Relaxed structures from a DFT study of interstitial H in amorphous Ga-Zn oxide (Ga:Zn = 1:1)

They can include metastable forms and reference structures, such as a clean host or a free molecule. Learned potentials proposed many of the starting structures, and made any amorphous part.

A periodic cell (Ga36HO90Zn36, charge -1), relaxed in HSE06:
163
Lattice="12.6973 0 0 0 12.6973 0 0 0 12.6973" pbc="T T T"
O 8.062 1.008 0.043
Zn 2.564 7.83 0.003
O 5.467 1.015 0.14
Zn 7.085 7.269 0.082
O 0.444 7.226 0.253
Zn 6.724 2.488 0.437
Zn 3.705 1.066 0.787
O 7.263 11.303 0.934
Ga 0.543 5.485 0.971
O 2.994 11.947 0.959
Zn 12.012 8.81 1.21
O 7.922 8.482 1.368
O 10.339 12.463 1.398
O 5.871 6.227 1.491
Ga 8.481 12.644 1.493
Ga 11.318 1.477 1.646
Zn 10.108 4.675 1.63
Zn 1.267 11.682 1.688
O 3.113 8.16 1.806
O 0.44 1.564 2.018
O 7.099 3.394 2.121
O 1.877 4.769 2.111
Ga 6.938 9.842 2.101
O 0.603 9.916 2.129
Zn 1.852 2.863 2.238
O 11.862 5.38 2.198
O 8.693 5.845 2.331
O 10.335 2.877 2.413
Ga 6.964 5.173 2.543
O 10.763 8.011 2.506
O 3.383 1.787 2.581
Zn 4.703 7.395 2.625
Ga 8.973 7.658 2.642
Ga 1.842 8.827 2.899
O 7.858 0.713 3.024
O 5.584 9.085 3.089
Ga 11.79 6.761 3.382
O 0.899 7.288 3.411
O 8.027 10.591 3.358
O 4.888 11.887 3.539
Ga 7.381 2.381 3.615
Ga 2.013 5.784 3.633
O 1.823 12.294 3.746
Ga 3.582 0.447 3.808
O 11.226 0.834 3.853
Zn 0.459 1.017 3.911
Zn 6.748 12.084 3.872
O 3.684 6.35 4.07
Ga 10.373 2.468 4.212
O 6.453 5.26 4.284
Zn 4.465 10.135 4.3
O 8.417 7.987 4.418
O 2.524 9.665 4.404
O 5.969 2.246 4.771
O 8.699 2.893 4.807
Zn 10.704 11.952 4.884
Ga 1.455 11.002 5.025
O 1.099 5.125 5.064
O 11.268 6.565 5.081
Ga 8.206 9.858 5.06
O 1.412 2.096 5.163
O 12.392 10.943 5.319
Zn 7.232 6.61 5.385
O 11.429 3.301 5.536
Zn 5.655 3.996 5.512
O 9.975 10.188 5.468
O 7.221 11.466 5.649
O 3.818 0.571 5.652
Ga 0.581 3.566 5.819
Ga 3.904 6.451 5.9
Zn 9.79 7.498 5.88
O 9.739 0.47 6.115
Zn 5.568 0.895 6.143
Zn 0.371 6.699 6.146
O 5.524 7.301 6.205
O 4.565 10.002 6.352
Zn 10.505 4.865 6.546
O 8.791 5.92 6.458
Ga 11.483 9.757 6.522
Zn 2.257 1.125 6.612
O 2.368 7.11 6.617
Zn 8.061 2.745 6.685
O 4.211 4.767 6.7
O 7.635 9.006 6.772
O 1.84 11.64 6.849
Ga 8.257 12.407 6.819
Zn 10.875 1.728 6.986
O 12.666 8.445 7.05
Ga 5.82 8.88 7.098
O 7.053 1.073 7.319
O 6.724 4.014 7.312
Ga 3.38 10.73 7.544
O 12.537 1.009 7.604
O 9.753 3.201 7.617
O 0.944 3.667 7.613
O 11.821 5.921 7.612
O 10.163 8.42 7.621
O 11.425 10.979 7.905
Ga 0.242 11.964 7.925
Zn 8.041 5.482 8.137
Ga 5.34 4.884 8.217
Ga 8.769 9.489 8.207
O 8.496 11.298 8.204
Ga 2.357 7.703 8.322
Zn 2.736 3.561 8.424
O 2.635 1.559 8.458
Ga 11.697 7.634 8.546
O 2.529 9.498 8.593
O 4.406 11.775 8.646
O 6.404 6.237 8.828
Zn 0.331 2.268 8.98
O 5.855 9.062 8.961
Zn 0.016 5.011 9.065
O 3.833 6.907 9.15
Zn 6.933 1.081 9.346
Ga 3.693 0.517 9.538
Ga 9.62 3.145 9.497
O 4.296 4.103 9.513
O 1.125 6.891 9.465
O 8.814 1.422 9.594
O 8.874 4.839 9.713
O 0.526 11.637 9.739
Ga 5.472 7.452 9.834
Zn 11.179 10.576 9.818
O 11.531 3.456 9.869
O 12.254 8.968 9.935
Zn 5.609 10.745 9.884
O 5.163 1.539 9.974
O 1.654 4.257 10.028
O 9.223 9.666 10.006
Zn 1.333 9.824 10.101
Zn 8.764 11.71 10.077
O 11.182 6.588 10.155
Zn 2.745 5.846 10.382
O 6.949 12.086 10.504
O 0.744 1.748 10.809
Ga 4.74 2.999 11.008
Ga 9.709 5.837 10.998
O 10.418 12.058 11.022
O 2.814 12.424 10.979
Zn 12.656 7.418 11.111
Ga 0.975 0.005 11.188
H 9.467 3.042 11.232
Zn 9.518 1.284 11.511
Ga 1.667 3.191 11.506
O 5.585 7.272 11.609
O 8.709 7.142 11.744
Zn 9.547 8.803 11.691
O 2.346 9.513 11.719
Ga 11.438 3.441 11.765
O 5.111 10.817 11.792
O 3.255 2.611 12.101
O 5.861 3.924 12.072
O 3.015 6.002 12.246
Ga 3.35 10.984 12.163
Ga 6.318 12.218 12.272
O 10.436 4.86 12.394
O 11.139 1.828 12.54
O 0.389 4.028 12.532
Zn 4.881 5.586 12.54
O 10.864 9.732 12.675
Ga 11.107 11.547 12.655
O 0.198 11.983 12.679

A periodic cell (Ga36HO90Zn36, charge -1), relaxed in r2SCAN:
163
Lattice="12.6973 0 0 0 12.6973 0 0 0 12.6973" pbc="T T T"
O 7.998 0.939 0.025
O 5.441 1.015 0.115
Zn 7.083 7.33 0.104
O 0.448 7.237 0.246
Zn 6.673 2.497 0.392
Zn 3.694 1.072 0.787
O 2.979 11.96 0.901
Ga 0.557 5.5 0.956
O 7.24 11.283 0.991
Zn 11.992 8.767 1.205
O 10.302 12.405 1.367
O 5.861 6.23 1.461
O 7.902 8.488 1.46
Ga 8.452 12.64 1.518
Ga 11.281 1.424 1.68
Zn 10.042 4.543 1.668
Zn 1.278 11.652 1.661
O 3.073 8.075 1.783
O 0.44 1.589 1.914
O 7.072 3.381 2.062
O 1.896 4.779 2.071
O 11.822 5.325 2.118
O 0.58 9.903 2.102
Zn 1.846 2.874 2.163
Ga 6.895 9.842 2.182
O 8.679 5.788 2.344
O 10.245 2.773 2.459
Ga 6.928 5.16 2.532
O 10.764 7.968 2.513
O 3.371 1.809 2.567
Zn 4.689 7.36 2.614
Ga 8.968 7.593 2.671
Ga 1.815 8.795 2.866
O 7.899 0.714 3.069
O 5.504 9.058 3.073
Ga 11.767 6.67 3.352
O 0.866 7.251 3.392
O 4.854 11.879 3.475
Ga 7.305 2.393 3.59
Ga 2.024 5.775 3.612
O 7.85 10.584 3.575
O 11.297 0.755 3.689
O 1.852 12.291 3.7
Ga 3.621 0.493 3.83
Zn 0.517 1.035 3.816
Zn 6.683 12.146 3.933
O 3.692 6.334 4.072
O 6.319 5.159 4.246
Ga 10.235 2.261 4.275
Zn 4.428 10.143 4.264
O 2.502 9.636 4.368
O 8.494 7.894 4.464
O 5.827 2.141 4.647
Zn 10.755 11.919 4.732
O 8.604 2.997 4.764
O 1.114 5.096 5.039
Ga 1.458 10.999 4.979
O 1.43 2.07 5.127
O 11.274 6.409 5.061
Ga 8.291 9.676 5.099
O 12.404 10.943 5.326
Zn 5.34 3.842 5.363
O 9.983 10.289 5.411
O 11.411 3.225 5.466
O 3.847 0.571 5.681
Zn 7.135 6.053 5.719
O 9.802 0.698 5.796
Ga 0.552 3.53 5.751
O 6.947 12.001 5.829
Ga 3.895 6.435 5.909
Zn 9.781 7.331 5.861
Zn 0.398 6.68 6.105
Zn 5.662 0.803 6.175
O 5.548 7.191 6.324
O 4.546 9.955 6.294
Zn 10.558 4.829 6.491
Ga 11.448 9.707 6.483
Zn 2.276 1.122 6.592
Zn 8.025 3.092 6.65
O 8.814 5.812 6.631
O 2.364 7.136 6.572
Ga 8.301 0.105 6.705
O 4.005 4.698 6.716
O 7.619 9.286 6.801
O 1.858 11.652 6.81
Zn 10.964 1.76 6.94
O 6.548 4.234 6.94
O 0.071 8.464 6.991
Ga 5.84 8.876 7.056
O 7.149 1.417 7.441
O 9.782 3.183 7.548
O 10.297 8.403 7.471
Ga 3.41 10.75 7.494
O 12.542 0.972 7.595
O 0.866 3.636 7.564
O 11.843 5.894 7.599
O 11.413 10.978 7.861
H 9.978 11.659 7.904
Ga 0.271 11.923 7.87
Zn 2.718 3.677 8.224
Ga 5.323 4.862 8.153
O 9.078 12.004 8.155
Ga 2.329 7.773 8.263
Ga 8.646 8.542 8.441
O 2.58 1.607 8.452
Zn 8.181 6.226 8.518
Ga 11.839 7.617 8.494
O 2.52 9.563 8.575
O 4.432 11.833 8.572
Zn 0.479 2.212 8.933
O 5.755 9.073 8.93
O 6.313 6.098 9.007
Zn 12.621 4.978 9.103
O 3.769 6.957 9.133
Zn 7.002 1.233 9.406
Ga 9.623 3.341 9.36
O 4.23 4.097 9.448
O 1.064 6.945 9.372
Ga 3.7 0.56 9.486
O 0.481 11.634 9.718
O 8.851 4.924 9.785
Ga 5.413 7.467 9.836
Zn 11.193 10.572 9.79
Zn 5.585 10.778 9.825
O 11.422 3.424 9.926
O 12.246 8.965 9.915
O 9.267 9.663 9.877
O 5.167 1.561 9.966
O 8.701 1.931 10.028
O 1.59 4.267 9.963
Zn 8.687 11.504 10.003
Zn 1.336 9.839 10.098
O 11.252 6.492 10.214
Zn 2.727 5.825 10.299
O 6.977 12.138 10.414
O 0.682 1.77 10.819
O 2.801 12.428 10.907
Ga 4.711 3.04 10.956
O 10.342 12.006 11.006
Ga 9.75 5.834 11.1
Zn 12.691 7.435 11.104
Ga 0.968 0.012 11.166
Zn 9.521 1.122 11.539
Ga 1.677 3.216 11.456
O 5.575 7.354 11.631
Zn 9.584 8.81 11.594
O 2.377 9.52 11.692
O 5.15 10.868 11.734
Ga 11.491 3.384 11.798
O 8.792 7.154 11.886
O 5.839 3.95 12.032
O 3.244 2.621 12.075
Ga 3.38 11.011 12.107
O 3.005 5.993 12.17
Ga 6.373 12.252 12.254
O 10.234 4.597 12.387
O 11.02 1.809 12.543
O 0.393 4.047 12.501
Zn 4.888 5.622 12.491
Zn 2.598 7.827 12.646
O 10.883 9.692 12.637
Ga 11.096 11.506 12.631
O 0.182 11.978 12.652

A periodic cell (Ga36HO90Zn36, charge -1), relaxed in HSE06:
163
Lattice="12.6973 0 0 0 12.6973 0 0 0 12.6973" pbc="T T T"
O 7.996 0.933 0.024
O 5.447 1.004 0.122
Zn 7.099 7.326 0.102
O 0.445 7.228 0.242
Zn 6.668 2.496 0.394
Zn 3.703 1.064 0.792
O 2.977 11.956 0.89
Ga 0.553 5.499 0.957
O 7.24 11.279 0.995
Zn 11.985 8.768 1.212
O 10.298 12.421 1.359
O 5.866 6.229 1.459
O 7.903 8.488 1.468
Ga 8.449 12.639 1.512
Zn 1.284 11.63 1.648
Ga 11.278 1.438 1.679
Zn 10.047 4.556 1.663
O 3.063 8.073 1.8
O 0.425 1.617 1.928
O 7.07 3.38 2.067
O 1.887 4.787 2.077
O 11.826 5.333 2.12
O 0.583 9.893 2.108
Zn 1.851 2.88 2.172
Ga 6.897 9.837 2.185
O 8.674 5.791 2.336
O 10.25 2.785 2.459
Ga 6.93 5.159 2.525
O 10.764 7.957 2.516
O 3.365 1.801 2.569
Zn 4.688 7.358 2.613
Ga 8.97 7.59 2.67
Ga 1.81 8.791 2.882
O 7.887 0.71 3.054
O 5.495 9.064 3.058
Ga 11.769 6.67 3.358
O 0.864 7.25 3.406
O 4.847 11.884 3.489
Ga 7.311 2.387 3.586
Ga 2.02 5.777 3.618
O 7.837 10.573 3.587
O 11.282 0.763 3.695
O 1.845 12.291 3.707
Ga 3.612 0.491 3.833
Zn 0.506 1.031 3.813
Zn 6.683 12.143 3.932
O 3.686 6.329 4.079
O 6.324 5.173 4.234
Ga 10.245 2.276 4.267
Zn 4.423 10.143 4.261
O 2.492 9.645 4.372
O 8.503 7.889 4.458
O 5.838 2.153 4.644
O 8.609 2.976 4.762
Zn 10.753 11.924 4.751
O 1.112 5.09 5.037
Ga 1.454 11.005 4.985
O 1.41 2.068 5.131
O 11.276 6.411 5.061
Ga 8.305 9.662 5.094
Zn 5.345 3.859 5.342
O 12.407 10.955 5.343
O 9.998 10.265 5.395
O 11.41 3.226 5.471
O 3.844 0.6 5.675
Zn 7.128 6.056 5.721
O 9.798 0.685 5.814
Ga 0.55 3.531 5.754
O 6.942 12.026 5.829
Ga 3.893 6.44 5.911
Zn 9.781 7.323 5.866
Zn 0.396 6.68 6.108
Zn 5.665 0.82 6.163
O 5.542 7.199 6.321
O 4.545 9.954 6.301
Zn 10.557 4.83 6.501
Ga 11.449 9.709 6.489
Zn 2.271 1.119 6.588
Zn 8.027 3.089 6.649
O 8.812 5.807 6.627
O 2.365 7.133 6.579
Ga 8.294 0.108 6.715
O 4.009 4.705 6.71
O 7.617 9.291 6.788
O 1.858 11.648 6.814
Zn 10.958 1.76 6.935
O 6.546 4.232 6.925
O 0.062 8.464 6.992
Ga 5.844 8.879 7.054
O 7.155 1.419 7.451
O 10.299 8.404 7.474
Ga 3.406 10.74 7.498
O 12.534 0.967 7.604
O 9.783 3.185 7.559
O 0.869 3.634 7.562
O 11.849 5.899 7.601
O 11.409 10.983 7.86
H 9.966 11.649 7.903
Ga 0.265 11.923 7.868
Ga 5.325 4.854 8.139
Zn 2.724 3.676 8.223
O 9.069 11.986 8.15
Ga 2.335 7.763 8.268
O 2.585 1.604 8.449
Ga 8.649 8.546 8.444
Zn 8.182 6.216 8.521
Ga 11.835 7.62 8.491
O 2.514 9.552 8.566
O 4.414 11.821 8.584
Zn 0.497 2.205 8.927
O 5.763 9.068 8.926
O 6.308 6.093 8.985
Zn 12.624 4.977 9.103
O 3.773 6.958 9.138
Zn 7.004 1.232 9.417
Ga 9.626 3.341 9.367
O 4.246 4.084 9.433
O 1.074 6.942 9.38
Ga 3.697 0.556 9.488
O 0.48 11.632 9.713
O 8.855 4.92 9.796
Ga 5.423 7.459 9.824
Zn 11.194 10.568 9.784
Zn 5.585 10.774 9.825
O 11.421 3.433 9.933
O 12.248 8.96 9.911
O 9.269 9.668 9.879
O 5.161 1.553 9.97
O 8.708 1.933 10.034
O 1.601 4.263 9.958
Zn 8.693 11.509 10.004
Zn 1.338 9.838 10.091
O 11.249 6.494 10.205
Zn 2.719 5.835 10.305
O 6.98 12.13 10.422
O 0.685 1.766 10.815
Ga 4.705 3.037 10.948
O 2.792 12.425 10.902
O 10.343 12.005 11.012
Ga 9.755 5.836 11.098
Zn 12.687 7.426 11.097
Ga 0.963 0.009 11.16
Ga 1.674 3.211 11.447
Zn 9.524 1.125 11.549
O 5.606 7.343 11.612
Zn 9.588 8.82 11.593
O 2.377 9.524 11.691
O 5.145 10.871 11.733
Ga 11.496 3.394 11.798
O 8.814 7.159 11.892
O 5.831 3.939 12.024
O 3.24 2.619 12.062
Ga 3.378 11.013 12.098
O 3.021 6.009 12.165
Ga 6.372 12.244 12.257
O 10.247 4.608 12.384
O 11.02 1.827 12.546
O 0.401 4.055 12.491
Zn 4.902 5.627 12.483
O 10.885 9.702 12.643
Ga 11.096 11.513 12.635
O 0.178 11.987 12.649
Zn 2.592 7.832 12.663
